Relaxed surfaces of Cd2AgInS4 (Pmn21)

Miller indices refer to the conventional cell with roughly a = 8.3 Å, b = 7.2 Å, c = 6.7 Å. A slab's termination, or an adsorbate's site, needn't be the most stable one. Unless it was free, the lattice is the bulk crystal's, which may come from another functional.

A (110) slab (4 Ag, 8 Cd, 4 In and 16 S atoms), relaxed in r2SCAN:
32
Lattice="6.7551 0 0 0 10.9562 0 0 0 24.278" pbc="T T F"
S 0.799 2.555 7.142
S 4.249 10.756 7.577
Ag 3.102 1.974 7.775
Cd 6.536 0.534 8.068
S 0.838 6.332 8.452
In 0.089 4.035 8.94
S 4.328 3.933 8.975
Cd 3.184 6.123 9.148
S 0.969 10.1 9.803
In 3.446 10.162 9.793
Cd 0.048 7.802 10.352
S 4.264 7.9 10.474
Cd 3.441 3.062 11.22
S 0.881 3.217 11.175
Ag 0.065 0.814 11.509
S 4.258 0.703 11.617
S 0.88 7.094 12.661
Ag 3.443 6.983 12.769
S 4.259 4.579 13.103
Cd 0.064 4.734 13.058
S 0.887 10.852 13.804
Cd 3.426 10.951 13.926
In 0.069 8.591 14.485
S 4.347 8.652 14.475
Cd 6.562 1.673 15.13
In 3.467 3.762 15.338
S 0.95 3.864 15.303
S 4.215 1.465 15.826
Cd 3.159 7.262 16.21
Ag 6.479 5.823 16.503
S 0.872 7.996 16.701
S 4.176 5.241 17.136

A (120) slab (8 Ag, 16 Cd, 8 In and 32 S atoms), relaxed in r2SCAN:
64
Lattice="6.7551 0 0 0 18.1042 0 0 0 28.5761" pbc="T T F"
S 4.231 0.741 7.09
S 0.774 3.499 7.47
Cd 6.507 1.294 7.78
Ag 3.058 2.725 7.908
S 4.187 15.1 8.681
In 3.486 17.424 8.933
S 0.985 17.51 8.942
Cd 6.464 15.437 9.43
S 4.314 4.293 9.609
In 0.076 4.373 9.629
S 0.829 6.707 9.901
S 4.177 11.265 10.315
Cd 3.186 6.311 10.49
Ag 3.554 13.705 10.694
S 0.936 13.862 10.963
S 4.258 0.32 11.132
Ag 0.077 0.419 11.127
Cd 6.445 11.7 11.063
Cd 3.437 2.693 11.405
S 0.877 2.857 11.463
Cd 0.023 7.565 12.137
S 4.238 7.697 12.242
S 0.931 9.942 12.331
In 3.407 10.065 12.279
S 4.36 14.728 12.966
In 0.082 14.824 13.113
Cd 3.453 17.093 13.136
S 0.889 17.15 13.202
S 4.255 3.708 13.633
Cd 0.066 3.749 13.694
S 0.832 6.149 14.101
Ag 3.393 6.088 14.094
S 4.209 10.936 14.475
Ag 0.015 10.997 14.482
Cd 3.444 13.336 14.882
S 0.877 13.377 14.943
S 4.266 18.04 15.374
Cd 0.075 18.097 15.44
In 3.46 2.261 15.463
S 0.983 2.358 15.61
S 4.309 7.143 16.245
In 0.03 7.02 16.297
S 0.861 9.388 16.334
Cd 3.4 9.52 16.439
S 4.254 14.228 17.113
Cd 0.06 14.393 17.171
Ag 3.455 16.667 17.449
S 0.88 16.766 17.444
Cd 3.068 5.385 17.514
S 4.314 3.224 17.614
Ag 0.177 3.38 17.882
Cd 6.564 10.775 18.086
S 0.799 5.82 18.261
S 4.207 10.378 18.675
In 3.454 12.712 18.947
S 0.936 12.793 18.968
Cd 3.086 1.649 19.146
S 4.362 17.68 19.634
In 0.109 17.765 19.643
S 0.809 1.985 19.895
Ag 6.435 14.36 20.668
Cd 3.13 15.792 20.796
S 4.152 13.587 21.106
S 0.853 16.345 21.486

A (010) slab (4 Ag, 8 Cd, 4 In and 16 S atoms), relaxed in r2SCAN:
32
Lattice="6.7551 0 0 0 8.3211 0 0 0 26.2477" pbc="T T F"
S 4.131 2.037 7.022
S 4.131 6.284 7.022
Cd 6.408 2.11 7.833
Cd 6.408 6.211 7.833
S 0.937 0 8.239
In 3.442 0 8.184
Ag 3.527 4.161 8.272
S 0.907 4.161 8.552
S 4.218 0 10.593
Ag 0.027 0 10.65
S 4.364 4.161 10.762
In 0.087 4.161 10.915
Cd 3.45 2.064 11.86
Cd 3.45 6.258 11.86
S 0.889 2.079 11.958
S 0.889 6.242 11.958
S 4.267 2.082 14.289
S 4.267 6.239 14.289
Cd 0.073 2.097 14.387
Cd 0.073 6.224 14.387
In 3.464 0 15.333
S 0.986 0 15.486
Ag 3.404 4.161 15.597
S 0.84 4.161 15.654
S 4.285 0 17.695
Ag 0.15 0 17.976
S 4.314 4.161 18.008
In 0.065 4.161 18.063
Cd 3.031 2.05 18.415
Cd 3.031 6.271 18.415
S 0.754 2.124 19.226
S 0.754 6.197 19.226

A (100) slab (4 Ag, 8 Cd, 4 In and 16 S atoms), relaxed in r2SCAN with the first 16 atoms held:
32
Lattice="6.7551 0 0 0 7.1273 0 0 0 28.9995" pbc="T T F"
S 0.824 2.356 11.361
Cd 3.376 2.36 11.41
S 4.202 4.771 11.436
Cd 6.754 4.767 11.386
S 4.189 1.116 13.478
Ag 6.752 1.158 13.478
S 0.905 5.883 13.478
In 3.383 5.903 13.478
Cd 3.376 2.36 15.547
S 4.202 4.771 15.521
S 0.824 2.356 15.596
Cd 6.754 4.767 15.571
In 0.005 1.224 17.639
S 4.282 1.244 17.639
S 0.811 6.011 17.639
Ag 3.374 5.97 17.639
S 4.14 4.984 6.881
S 0.803 2.375 7.288
Cd 6.384 4.558 7.67
Cd 3.192 2.934 7.766
Ag 3.485 5.825 9.162
S 4.251 1.229 9.304
In 6.747 1.22 9.308
S 0.853 6.016 9.327
S 0.834 2.332 19.685
S 4.249 4.754 19.725
Cd 3.401 2.362 19.773
Cd 0.058 4.777 19.769
Ag 6.525 0.645 21.28
In 3.117 6.267 21.274
S 4.175 1.188 21.868
S 0.913 5.684 21.958
